Relaxed structures: P6/mmm SrPd5(10-10) on P-4m2 AlInAs2(100) [zincblende (110)]

4 cells of SrPd5(10-10) on 4 of AlInAs2(100), with [1-213] along [011]; the film is strained by +4.7% and −1.4% in the plane and −1.3% along its normal. The learned potential PET-MAD placed the film on the substrate, for up to three pairs of terminations. DFT then relaxed up to 6 Å on each side of the interface, with the rest of the substrate held and the rest of the film rigid, and the same atoms of each slab alone.

The interface (24 Al, 48 As, 24 In, 60 Pd and 12 Sr atoms), relaxed in r2SCAN+rVV10:
168
Lattice="4.1398 5.8982 0 -12.4194 5.8982 0 0 0 50.4" pbc="T T F"
As -6.212 4.077 7.057
As -2.072 4.077 7.057
As 2.068 4.077 7.057
As -6.212 9.975 7.057
In -8.281 5.458 7.712
In -4.142 5.458 7.712
In -0.002 5.458 7.712
In -8.281 11.357 7.712
Al -2.068 2.947 9.239
Al -10.348 8.846 9.239
Al -6.208 8.846 9.239
Al -2.068 8.846 9.239
As 0.001 1.599 9.303
As -8.278 7.498 9.303
As -4.139 7.498 9.303
As 0.001 7.498 9.303
As -6.206 4.267 11.361
As -2.066 4.267 11.361
As 2.074 4.267 11.361
In -8.275 5.884 11.399
In -4.136 5.884 11.399
In 0.004 5.884 11.399
As -6.206 10.165 11.361
In -8.275 11.782 11.399
As 0 1.601 13.444
Al -6.21 2.949 13.444
Al -2.07 2.949 13.444
Al 2.07 2.949 13.444
As -8.28 7.499 13.444
As -4.14 7.499 13.444
As 0 7.499 13.444
Al -6.21 8.847 13.444
In 0 0 15.514
As -6.21 4.297 15.514
As -2.07 4.297 15.514
As 2.07 4.297 15.514
In -8.28 5.898 15.514
In -4.14 5.898 15.514
In 0 5.898 15.514
As -6.21 10.195 15.514
As 0 1.601 17.584
Al -6.21 2.949 17.584
Al -2.07 2.949 17.584
Al 2.07 2.949 17.584
As -8.28 7.499 17.584
As -4.14 7.499 17.584
As 0 7.499 17.584
Al -6.21 8.847 17.584
In 0 0 19.654
As -6.21 4.297 19.654
As -2.07 4.297 19.654
As 2.07 4.297 19.654
In -8.28 5.898 19.654
In -4.14 5.898 19.654
In 0 5.898 19.654
As -6.21 10.195 19.654
As 0 1.601 21.724
Al -6.21 2.949 21.724
Al -2.07 2.949 21.724
Al 2.07 2.949 21.724
As -8.28 7.499 21.724
As -4.14 7.499 21.724
As 0 7.499 21.724
Al -6.21 8.847 21.724
In 0 0 23.794
As -6.21 4.297 23.794
As -2.07 4.297 23.794
As 2.07 4.297 23.794
In -8.28 5.898 23.794
In -4.14 5.898 23.794
In 0 5.898 23.794
As -6.21 10.195 23.794
As 0.021 1.688 25.84
Al -6.176 8.823 25.798
Al -2.16 8.788 25.832
Al -2.109 2.932 25.879
As -4.183 7.391 25.921
As -8.255 7.531 25.866
As -0.047 7.495 25.852
Al -10.299 8.886 25.867
As -6.07 10.344 27.677
In -0.037 5.717 27.754
As -6.312 4.155 27.92
As 2.212 4.4 27.89
In -12.281 6.031 27.917
As -2.121 4.143 28.046
In -4.201 5.739 28.004
In -8.112 6.074 28.033
As 0.344 2.267 29.822
Al -6.523 9.352 29.83
As -0.428 6.921 30.064
As -4.615 7.359 30.079
Al -2.903 9.215 30.16
Pd -7.038 7.02 30.335
Al 2.741 4.386 30.356
Al -2.242 3.832 30.589
Pd -11.779 5.8 30.666
As -9.348 6.413 30.708
Pd 0.267 4.532 31.026
Pd -4.757 3.198 31.068
Pd -10.461 8.353 31.718
Pd -4.317 5.69 31.777
Pd -1.763 6.114 31.838
Pd -5.267 10.149 31.768
Pd -0.852 2.054 31.865
Pd -7.899 9.221 31.853
Pd -6.771 4.853 31.997
Pd 0.874 7.047 32.015
Pd -3.476 8.2 32.427
Pd 2.674 5.215 32.679
Pd -2.736 3.734 32.951
Pd -8.547 6.702 32.953
Pd -8.174 4.368 34.223
Sr 0.069 4.444 34.197
Sr -11.284 5.908 34.168
Pd -3.07 6.047 34.2
Sr -5.996 7.505 34.173
Pd -9.273 8.915 34.197
Pd -1.935 1.502 34.251
Sr -5.189 2.853 34.265
Pd -2.525 3.745 35.712
Pd 2.685 5.202 35.704
Pd -8.67 6.69 35.693
Pd -3.559 8.146 35.831
Pd -0.69 1.892 36.515
Pd -6.9 4.841 36.515
Pd -4.311 5.576 36.52
Pd -1.725 6.315 36.515
Pd 0.864 7.051 36.52
Pd -10.521 8.525 36.52
Pd -7.935 9.264 36.515
Pd -5.346 10 36.52
Pd -5.092 2.997 37.29
Pd 0.083 4.472 37.29
Pd -11.301 5.946 37.29
Pd -6.127 7.421 37.29
Pd 0.602 2.26 38.804
Sr -2.505 3.742 38.795
Pd -5.608 5.209 38.804
Sr 2.67 5.217 38.795
Sr -8.715 6.691 38.795
Pd -0.433 6.684 38.804
Sr -3.54 8.166 38.795
Pd -6.643 9.633 38.804
Pd -5.092 2.997 40.286
Pd 0.083 4.471 40.286
Pd -11.302 5.946 40.286
Pd -6.127 7.42 40.286
Pd -0.691 1.893 41.098
Pd -6.901 4.843 41.098
Pd -4.316 5.577 41.101
Pd -1.726 6.317 41.098
Pd 0.858 7.051 41.101
Pd -10.526 8.526 41.101
Pd -7.936 9.266 41.098
Pd -5.351 10 41.101
Pd -2.501 3.737 41.863
Pd 2.674 5.211 41.863
Pd -8.71 6.686 41.863
Pd -3.536 8.16 41.863
Sr -5.087 3.002 43.247
Sr 0.088 4.477 43.247
Sr -11.297 5.952 43.247
Sr -6.122 7.426 43.247
Pd -1.985 1.526 43.385
Pd -8.195 4.475 43.385
Pd -3.02 5.95 43.385
Pd -9.23 8.899 43.385

The strained slab of P6/mmm SrPd5(10-10) alone (60 Pd and 12 Sr atoms), relaxed in r2SCAN+rVV10:
72
Lattice="4.1398 5.8982 0 -12.4194 5.8982 0 0 0 25.6" pbc="T T F"
Pd -5.097 2.975 6.844
Pd 0.079 4.451 6.843
Pd -11.306 5.926 6.844
Pd -6.13 7.4 6.845
Pd -0.68 1.883 7.362
Pd -6.889 4.832 7.361
Pd -4.338 5.544 7.362
Pd -1.714 6.305 7.362
Pd 0.837 7.02 7.362
Pd -10.548 8.495 7.363
Pd -7.924 9.256 7.361
Pd -5.374 9.97 7.363
Pd -2.508 3.715 7.965
Pd 2.667 5.189 7.965
Pd -8.717 6.664 7.962
Pd -3.543 8.138 7.957
Pd -1.992 1.505 9.628
Pd -8.2 4.453 9.628
Pd -3.027 5.929 9.628
Pd -9.235 8.877 9.628
Sr -5.098 2.983 9.676
Sr 0.077 4.46 9.675
Sr -11.307 5.939 9.676
Sr -6.13 7.41 9.676
Pd -2.509 3.717 11.153
Pd 2.666 5.191 11.152
Pd -8.717 6.666 11.153
Pd -3.543 8.14 11.155
Pd -0.696 1.876 11.915
Pd -6.905 4.825 11.915
Pd -4.316 5.56 11.921
Pd -1.731 6.299 11.915
Pd 0.858 7.035 11.921
Pd -10.526 8.509 11.921
Pd -7.94 9.248 11.915
Pd -5.351 9.984 11.921
Pd -5.097 2.981 12.691
Pd 0.078 4.456 12.691
Pd -11.307 5.93 12.691
Pd -6.132 7.405 12.691
Pd 0.596 2.244 14.205
Sr -2.511 3.726 14.196
Pd -5.613 5.193 14.205
Sr 2.664 5.201 14.196
Sr -8.72 6.675 14.196
Pd -0.439 6.668 14.205
Sr -3.545 8.15 14.196
Pd -6.648 9.617 14.205
Pd -5.097 2.981 15.686
Pd 0.077 4.455 15.686
Pd -11.307 5.93 15.686
Pd -6.132 7.404 15.686
Pd -0.696 1.877 16.498
Pd -6.906 4.827 16.498
Pd -4.322 5.561 16.502
Pd -1.731 6.301 16.498
Pd 0.853 7.035 16.502
Pd -10.531 8.51 16.502
Pd -7.941 9.25 16.498
Pd -5.357 9.984 16.502
Pd -2.506 3.721 17.264
Pd 2.669 5.195 17.264
Pd -8.716 6.67 17.264
Pd -3.541 8.144 17.264
Sr -5.092 2.986 18.648
Sr 0.082 4.461 18.648
Sr -11.302 5.936 18.648
Sr -6.127 7.41 18.648
Pd -1.99 1.51 18.785
Pd -8.2 4.459 18.785
Pd -3.025 5.934 18.785
Pd -9.235 8.883 18.785

The interface (24 Al, 48 As, 24 In, 60 Pd and 12 Sr atoms), relaxed in r2SCAN+rVV10:
168
Lattice="4.1398 5.8982 0 -12.4194 5.8982 0 0 0 50.4" pbc="T T F"
As -0.004 1.471 6.905
As -8.284 7.369 6.905
As -4.144 7.369 6.905
As -0.004 7.369 6.905
Al -2.074 2.555 7.648
Al -10.353 8.454 7.648
Al -6.213 8.454 7.648
Al -2.074 8.454 7.648
In 0.002 0.035 9.137
In -8.278 5.933 9.137
In -4.138 5.933 9.137
In 0.002 5.933 9.137
As -6.209 4.321 9.316
As -2.07 4.321 9.316
As 2.07 4.321 9.316
As -6.209 10.22 9.316
As 0 1.577 11.302
As -8.28 7.475 11.302
As -4.14 7.475 11.302
As 0 7.475 11.302
Al -2.07 2.933 11.358
Al -10.35 8.831 11.358
Al -6.21 8.831 11.358
Al -2.07 8.831 11.358
In 0 0 13.401
As -6.21 4.297 13.401
As -2.07 4.297 13.401
As 2.07 4.297 13.401
In -8.28 5.898 13.401
In -4.14 5.898 13.401
In 0 5.898 13.401
As -6.21 10.195 13.401
As 0 1.601 15.47
Al -6.21 2.949 15.47
Al -2.07 2.949 15.47
Al 2.07 2.949 15.47
As -8.28 7.499 15.47
As -4.14 7.499 15.47
As 0 7.499 15.47
Al -6.21 8.847 15.47
In 0 0 17.54
As -6.21 4.297 17.54
As -2.07 4.297 17.54
As 2.07 4.297 17.54
In -8.28 5.898 17.54
In -4.14 5.898 17.54
In 0 5.898 17.54
As -6.21 10.195 17.54
As 0 1.601 19.61
Al -6.21 2.949 19.61
Al -2.07 2.949 19.61
Al 2.07 2.949 19.61
As -8.28 7.499 19.61
As -4.14 7.499 19.61
As 0 7.499 19.61
Al -6.21 8.847 19.61
In 0 0 21.68
As -6.21 4.297 21.68
As -2.07 4.297 21.68
As 2.07 4.297 21.68
In -8.28 5.898 21.68
In -4.14 5.898 21.68
In 0 5.898 21.68
As -6.21 10.195 21.68
As 0 1.601 23.75
Al -6.21 2.949 23.75
Al -2.07 2.949 23.75
Al 2.07 2.949 23.75
As -8.28 7.499 23.75
As -4.14 7.499 23.75
As 0 7.499 23.75
Al -6.21 8.847 23.75
As -6.14 4.418 25.727
In -0.023 5.817 25.733
As 2.039 4.232 25.83
In -8.319 5.828 25.776
In 4.076 5.862 25.809
As -6.269 10.159 25.824
As -2.099 4.259 25.889
In -4.048 5.988 25.889
As -0.077 7.507 27.699
Al -6.112 3.202 27.828
Al -10.381 8.693 27.842
Al -6.256 8.687 27.81
As -0.092 1.533 27.889
As -8.329 7.318 27.903
As -3.997 7.688 27.924
Al -2.135 2.881 27.984
In -0.076 6.034 29.82
As -5.594 4.692 29.855
As 2.034 3.989 29.985
As -6.421 9.448 30.145
In -0.598 0.318 30.169
In -8.448 6.388 30.396
In -3.304 7.506 30.501
As -2.573 3.179 30.573
Pd -5.882 6.957 30.942
Pd -0.164 3.679 30.986
Pd -4.985 2.527 31.054
Pd -10.79 5.591 31.365
Pd -3.829 5.057 31.614
Pd -10.157 8.22 31.748
Pd 1.383 6.916 31.846
Pd -6.701 4.491 31.987
Pd -4.949 9.405 32.006
Pd -1.321 5.933 32.14
Pd -7.633 8.722 32.055
Pd -0.101 1.458 32.494
Pd 2.992 4.822 32.629
Pd -2.029 3.362 33.013
Pd -8.589 6.24 33.018
Pd -3.096 7.757 33.067
Sr -4.742 2.635 34.345
Sr 0.464 4.172 34.322
Pd -2.841 5.484 34.338
Sr -5.844 6.948 34.267
Pd -9.058 8.514 34.318
Pd -1.799 0.986 34.386
Pd -7.93 4.046 34.375
Sr -11.066 5.287 34.44
Pd -2.176 3.3 35.811
Pd -8.436 6.271 35.827
Pd -3.26 7.713 35.849
Pd 2.923 4.745 35.943
Pd -0.44 1.435 36.652
Pd -6.65 4.384 36.652
Pd -4.061 5.12 36.657
Pd -1.475 5.859 36.652
Pd 1.114 6.594 36.657
Pd -10.271 8.069 36.657
Pd -7.685 8.808 36.652
Pd -5.096 9.543 36.657
Pd -4.842 2.541 37.427
Pd 0.333 4.015 37.427
Pd -11.051 5.49 37.427
Pd -5.877 6.965 37.427
Pd 0.852 1.804 38.941
Sr -2.255 3.286 38.932
Pd -5.358 4.753 38.941
Sr 2.92 4.761 38.932
Sr -8.465 6.235 38.932
Pd -0.183 6.228 38.941
Sr -3.29 7.71 38.932
Pd -6.393 9.177 38.941
Pd -4.842 2.54 40.423
Pd 0.333 4.015 40.423
Pd -11.052 5.489 40.423
Pd -5.877 6.964 40.423
Pd -0.441 1.437 41.235
Pd -6.651 4.386 41.235
Pd -4.066 5.12 41.238
Pd -1.476 5.861 41.235
Pd 1.108 6.595 41.238
Pd -10.276 8.069 41.238
Pd -7.686 8.81 41.235
Pd -5.101 9.544 41.238
Pd -2.251 3.28 42
Pd 2.924 4.755 42
Pd -8.46 6.23 42
Pd -3.286 7.704 42
Sr -4.837 2.546 43.384
Sr 0.338 4.021 43.384
Sr -11.047 5.495 43.384
Sr -5.872 6.97 43.384
Pd -1.735 1.07 43.521
Pd -7.945 4.019 43.521
Pd -2.77 5.493 43.521
Pd -8.98 8.442 43.521

The interface (24 Al, 48 As, 24 In, 60 Pd and 12 Sr atoms), relaxed in r2SCAN+rVV10:
168
Lattice="4.1398 5.8982 0 -12.4194 5.8982 0 0 0 50.4" pbc="T T F"
As -6.212 4.077 6.789
As -2.072 4.077 6.789
As 2.068 4.077 6.789
As -6.212 9.975 6.789
In -8.281 5.458 7.444
In -4.142 5.458 7.444
In -0.002 5.458 7.444
In -8.281 11.357 7.444
As 0.001 1.599 9.035
Al -2.068 2.947 8.971
As -8.278 7.498 9.035
As -4.139 7.498 9.035
As 0.001 7.498 9.035
Al -10.348 8.846 8.971
Al -6.208 8.846 8.971
Al -2.068 8.846 8.971
As -6.206 4.267 11.092
As -2.066 4.267 11.092
As 2.074 4.267 11.092
In -8.275 5.884 11.131
In -4.136 5.884 11.131
In 0.004 5.884 11.131
As -6.206 10.165 11.092
In -8.275 11.782 11.131
As 0 1.601 13.176
Al -6.21 2.949 13.176
Al -2.07 2.949 13.176
Al 2.07 2.949 13.176
As -8.28 7.499 13.176
As -4.14 7.499 13.176
As 0 7.499 13.176
Al -6.21 8.847 13.176
In 0 0 15.246
As -6.21 4.297 15.246
As -2.07 4.297 15.246
As 2.07 4.297 15.246
In -8.28 5.898 15.246
In -4.14 5.898 15.246
In 0 5.898 15.246
As -6.21 10.195 15.246
As 0 1.601 17.316
Al -6.21 2.949 17.316
Al -2.07 2.949 17.316
Al 2.07 2.949 17.316
As -8.28 7.499 17.316
As -4.14 7.499 17.316
As 0 7.499 17.316
Al -6.21 8.847 17.316
In 0 0 19.386
As -6.21 4.297 19.386
As -2.07 4.297 19.386
As 2.07 4.297 19.386
In -8.28 5.898 19.386
In -4.14 5.898 19.386
In 0 5.898 19.386
As -6.21 10.195 19.386
As 0 1.601 21.456
Al -6.21 2.949 21.456
Al -2.07 2.949 21.456
Al 2.07 2.949 21.456
As -8.28 7.499 21.456
As -4.14 7.499 21.456
As 0 7.499 21.456
Al -6.21 8.847 21.456
In 0 0 23.526
As -6.21 4.297 23.526
As -2.07 4.297 23.526
As 2.07 4.297 23.526
In -8.28 5.898 23.526
In -4.14 5.898 23.526
In 0 5.898 23.526
As -6.21 10.195 23.526
As -0.042 1.587 25.578
Al 2.049 2.929 25.639
Al -6.2 2.968 25.586
Al -2.094 2.957 25.559
As -8.271 7.498 25.625
As -4.108 7.497 25.601
As -0.01 7.48 25.628
Al -6.183 8.838 25.566
In -8.39 11.622 27.509
As -2.056 4.328 27.626
As -6.189 4.39 27.603
As -6.162 10.287 27.557
In 0.129 5.842 27.706
In -4.126 5.971 27.735
In -8.25 6.069 27.848
As 2.03 4.049 27.854
Al -2.076 2.276 28.935
Al -6.265 8.673 29.349
Al -5.968 2.928 29.537
As -4.052 7.705 29.737
As -0.1 1.125 29.763
As 0.105 7.268 30.094
As -8.242 7.418 30.127
Al 1.191 3.191 30.28
Pd -10.488 6.898 31.387
Pd 0.545 5.234 31.515
Pd -4.747 3.342 31.585
Pd -5.806 7.946 31.591
Sr -7.771 4.793 31.73
Sr -8.506 10.213 31.654
Sr -2.566 6.13 31.839
Sr -1.552 2.226 32.156
Pd 1.339 3.095 32.934
Pd -5.245 5.702 33.18
Pd -6.122 10.301 33.306
Pd -0.061 7.227 33.363
Pd -12.053 6.369 33.913
Pd -9.486 7.003 33.882
Pd -6.959 7.674 33.944
Pd -4.382 8.301 33.901
Pd -5.99 3.207 33.95
Pd -3.382 3.937 33.979
Pd -0.688 4.637 33.984
Pd 1.895 5.528 33.95
Pd -8.739 9.557 34.675
Pd -7.764 5.08 34.76
Pd -2.523 6.537 34.79
Pd -1.59 2.119 34.96
Sr 1.106 2.873 36.201
Sr -5.161 5.827 36.238
Pd -8.257 7.312 36.239
Pd -3.122 8.752 36.245
Pd -2.045 4.367 36.277
Pd 3.199 5.804 36.255
Sr 0 7.288 36.327
Sr -6.185 10.233 36.276
Pd -1.526 2.135 37.763
Pd -7.735 5.084 37.763
Pd -2.56 6.559 37.763
Pd -8.77 9.508 37.763
Pd -5.922 3.242 38.535
Pd -3.333 3.977 38.54
Pd -0.747 4.716 38.535
Pd 1.842 5.452 38.54
Pd -12.131 6.191 38.535
Pd -9.542 6.926 38.54
Pd -6.957 7.665 38.535
Pd -4.368 8.401 38.54
Pd 1.061 2.871 39.303
Pd -5.149 5.82 39.303
Pd 0.026 7.295 39.303
Pd -6.184 10.244 39.303
Sr -1.525 2.138 40.784
Pd -4.63 3.609 40.827
Sr -7.735 5.087 40.784
Pd 0.545 5.084 40.827
Pd -10.839 6.558 40.827
Sr -2.56 6.562 40.784
Pd -5.665 8.033 40.827
Sr -8.77 9.511 40.784
Pd 1.066 2.873 42.493
Pd -5.143 5.822 42.493
Pd 0.031 7.296 42.493
Pd -6.178 10.245 42.493
Pd -5.939 3.228 43.114
Pd -3.321 3.985 43.115
Pd -0.765 4.703 43.114
Pd 1.853 5.46 43.115
Pd -12.149 6.177 43.114
Pd -9.531 6.934 43.115
Pd -6.974 7.652 43.114
Pd -4.356 8.409 43.115
Pd -1.526 2.131 43.636
Pd -7.736 5.08 43.636
Pd -2.561 6.555 43.636
Pd -8.77 9.504 43.636

The strained slab of P6/mmm SrPd5(10-10) alone (60 Pd and 12 Sr atoms), relaxed in r2SCAN+rVV10:
72
Lattice="4.1398 5.8982 0 -12.4194 5.8982 0 0 0 25.6" pbc="T T F"
Pd -4.631 3.608 6.817
Pd 0.543 5.081 6.817
Pd -10.842 6.556 6.817
Pd -5.667 8.029 6.818
Sr -1.528 2.134 6.996
Sr -7.735 5.086 6.996
Sr -2.562 6.557 6.997
Sr -8.771 9.507 6.998
Pd 1.06 2.869 8.336
Pd -5.149 5.819 8.338
Pd 0.025 7.293 8.335
Pd -6.181 10.243 8.336
Pd -5.924 3.241 9.114
Pd -3.34 3.972 9.115
Pd -0.749 4.716 9.114
Pd 1.835 5.447 9.114
Pd -12.133 6.189 9.114
Pd -9.549 6.922 9.114
Pd -6.959 7.666 9.115
Pd -4.374 8.396 9.115
Pd -1.526 2.132 9.96
Pd -7.737 5.081 9.961
Pd -2.562 6.555 9.961
Pd -8.773 9.505 9.962
Sr 1.059 2.875 11.406
Pd -2.045 4.344 11.41
Sr -5.15 5.823 11.407
Pd 3.13 5.818 11.41
Pd -8.255 7.293 11.41
Sr 0.025 7.3 11.406
Pd -3.08 8.768 11.41
Sr -6.185 10.246 11.406
Pd -1.527 2.132 12.913
Pd -7.737 5.081 12.913
Pd -2.562 6.556 12.913
Pd -8.772 9.505 12.913
Pd -5.924 3.239 13.685
Pd -3.335 3.974 13.69
Pd -0.749 4.713 13.685
Pd 1.84 5.449 13.69
Pd -12.133 6.188 13.685
Pd -9.544 6.923 13.69
Pd -6.958 7.662 13.685
Pd -4.369 8.398 13.69
Pd 1.059 2.868 14.453
Pd -5.151 5.817 14.453
Pd 0.024 7.292 14.453
Pd -6.186 10.241 14.453
Sr -1.527 2.135 15.934
Sr -7.737 5.084 15.934
Sr -2.562 6.559 15.934
Sr -8.772 9.508 15.934
Pd -4.631 3.606 15.977
Pd 0.543 5.081 15.977
Pd -10.841 6.555 15.977
Pd -5.666 8.03 15.977
Pd 1.064 2.87 17.643
Pd -5.145 5.819 17.643
Pd 0.029 7.293 17.643
Pd -6.18 10.242 17.643
Pd -5.941 3.225 18.264
Pd -3.323 3.982 18.265
Pd -0.766 4.7 18.264
Pd 1.851 5.457 18.265
Pd -12.151 6.174 18.264
Pd -9.533 6.931 18.265
Pd -6.976 7.649 18.264
Pd -4.358 8.406 18.265
Pd -1.528 2.128 18.786
Pd -7.737 5.077 18.786
Pd -2.563 6.552 18.786
Pd -8.772 9.501 18.786
